Relaxed surfaces of PdMn4 (I4/m)

Miller indices refer to the conventional cell with roughly a = 6.1 Å, c = 3.9 Å. A slab's termination, or an adsorbate's site, needn't be the most stable one. Unless it was free, the lattice is the bulk crystal's, which may come from another functional.

A (001) slab (48 Mn and 12 Pd atoms), relaxed in r2SCAN:
60
Lattice="9.1339 0 0 -0.2415 8.9893 0 0 0 23.2184" pbc="T T F"
Mn 6.446 0.83 7.074
Mn 7.134 3.664 7.074
Mn 1.758 5.325 7.074
Mn 2.446 8.159 7.074
Mn 3.623 1.88 7.183
Mn 0.823 2.614 7.183
Mn 8.069 6.375 7.183
Mn 5.27 7.109 7.183
Pd 0 0 7.264
Pd 4.446 4.495 7.264
Pd 4.567 0 8.815
Pd -0.121 4.495 8.815
Mn 8.125 1.829 8.907
Mn 5.455 2.666 8.907
Mn 3.437 6.323 8.907
Mn 0.767 7.161 8.907
Mn 1.782 0.918 8.962
Mn 2.665 3.577 8.962
Mn 6.228 5.412 8.962
Mn 7.111 8.072 8.962
Pd 0 0 10.71
Mn 6.319 0.919 10.711
Mn 3.591 1.795 10.708
Mn 0.855 2.7 10.708
Mn 7.261 3.575 10.711
Pd 4.446 4.495 10.71
Mn 1.631 5.414 10.711
Mn 8.037 6.29 10.708
Mn 5.301 7.194 10.708
Mn 2.574 8.07 10.711
Pd 4.567 0 12.508
Mn 1.752 0.919 12.508
Mn 8.158 1.795 12.51
Mn 5.422 2.7 12.51
Mn 2.694 3.575 12.508
Pd -0.121 4.495 12.508
Mn 6.198 5.414 12.508
Mn 3.47 6.29 12.51
Mn 0.734 7.194 12.51
Mn 7.14 8.07 12.508
Mn 6.349 0.918 14.257
Mn 3.558 1.829 14.311
Mn 0.888 2.666 14.311
Mn 7.232 3.577 14.257
Mn 1.661 5.412 14.257
Mn 8.004 6.323 14.311
Mn 5.334 7.161 14.311
Mn 2.544 8.072 14.257
Pd 0 0 14.403
Pd 4.446 4.495 14.403
Pd 4.567 0 15.954
Mn 8.19 1.88 16.035
Mn 5.39 2.614 16.035
Pd -0.121 4.495 15.954
Mn 3.502 6.375 16.035
Mn 0.703 7.109 16.035
Mn 1.879 0.83 16.145
Mn 2.567 3.664 16.145
Mn 6.325 5.325 16.145
Mn 7.013 8.159 16.145
